Relaxed point defects in In4Se5S (P1)

Each is one defect in a periodic cell, named by the atoms that it adds and removes. Nearby atoms may have rearranged, and its site needn't be the most stable one. Unless it was free, the lattice is the bulk crystal's, which may come from another functional.

In in place of one Se atom (In21S5Se24, charge +2, atomic moments summing to 0.6 μB), relaxed in r2SCAN:
50
Lattice="-9.4552 0.0193 6.6988 -8.3034 -6.1495 -6.7595 0.0372 -12.368 0.0155" pbc="T T T"
Se -9.356 -6.984 -5.936
In -12.806 -17.432 -3.468
In -5.961 -9.299 -3.458
In -9.552 -15.463 -3.361
In -9.289 -11.21 -3.444
In -5.845 -5.027 -3.356
Se -3.731 -13.361 -2.659
Se -3.426 -9.085 -2.663
Se -10.589 -9.009 -2.736
Se -7.294 -7.134 -2.71
Se -10.77 -13.237 -2.598
S -7.047 -11.261 -2.561
Se -7.072 -15.177 -2.507
S -14.189 -11.275 -2.495
S -10.654 -5.08 -2.507
S -3.596 -5.111 -2.495
In -14.29 -15.331 -0.091
In -10.794 -9.097 -0.113
In -6.972 -7.214 -0.108
In -3.368 -13.392 -0.034
In -17.611 -13.343 -0.038
In -10.623 -13.249 0.033
In -3.632 -9.199 -0.033
In -14.166 -7.118 -0.032
In -0.046 -2.972 -0.026
In -7.135 -2.994 0.125
Se -11.75 -15.595 0.607
Se -12.202 -11.222 0.634
Se -8.26 -9.46 0.575
Se -15.293 -9.405 0.59
Se -4.949 -11.405 0.697
Se -8.506 -5.203 0.702
Se -15.662 -5.094 0.698
Se -1.366 -5.148 0.681
Se -4.583 -3.294 0.656
Se -1.13 -9.411 0.756
Se -11.81 -6.99 0.85
Se -15.325 -13.312 1.023
Se -4.703 -7.152 0.988
In -8.422 -13.412 2.123
In -11.779 -11.301 3.221
In -8.28 -9.35 3.188
In -12.01 -3.175 3.202
In -8.069 -5.278 3.281
In -4.757 -3.236 3.272
S -9.336 -11.561 3.77
Se -9.442 -3.035 3.949
Se -5.833 -9.118 4.036
Se -6.062 -0.99 3.994
Se -9.622 -7.265 4.073

In in place of one Se atom (In21S5Se24, charge -2, atomic moments summing to 0.6 μB), relaxed in r2SCAN:
50
Lattice="-9.4552 0.0193 6.6988 -8.3034 -6.1495 -6.7595 0.0372 -12.368 0.0155" pbc="T T T"
Se -9.419 -7.145 -5.735
In -9.622 -15.353 -3.401
In -9.329 -11.209 -3.41
In -6.002 -9.324 -3.376
In -5.858 -5.155 -3.387
Se -3.628 -13.52 -2.662
Se -10.834 -13.178 -2.661
Se -3.477 -9.154 -2.684
Se -10.636 -9.012 -2.686
Se -7.11 -15.31 -2.649
Se -7.359 -7.187 -2.598
S -14.151 -11.254 -2.515
S -7.106 -11.261 -2.477
S -10.837 -4.892 -2.391
S -3.794 -5.117 -2.187
In -14.132 -15.537 -0.096
In -3.341 -13.45 -0.086
In -3.563 -9.179 -0.052
In -10.366 -13.627 0.032
In -17.535 -13.363 -0.038
In -10.846 -9.163 -0.048
In -6.945 -7.19 0.012
In -14.187 -7.114 -0.024
In -7.114 -2.921 -0.028
In -11.491 -3.836 0.255
Se -11.93 -11.459 0.71
Se -4.833 -11.368 0.679
Se -15.224 -9.428 0.702
Se -8.3 -9.366 0.661
Se -15.802 -5.217 0.731
Se -1.294 -5.18 0.73
Se -4.626 -3.287 0.718
Se -7.964 -13.095 0.808
Se -1.079 -9.443 0.751
Se -11.781 -6.864 0.767
Se -8.416 -5.109 0.771
Se -15.21 -13.391 0.865
Se -4.617 -7.13 0.983
In -11.937 -3.56 3.055
In -11.717 -11.421 3.311
In -4.708 -11.234 3.303
In -8.487 -9.329 3.271
In -4.838 -3.108 3.322
In -8.109 -5.063 3.426
Se -6.015 -9.078 3.964
Se -9.661 -7.096 4.099
Se -9.44 -2.938 4.102
Se -6.169 -0.947 4.092
S -9.528 -11.227 4.324
In -9.439 -2.995 6.685
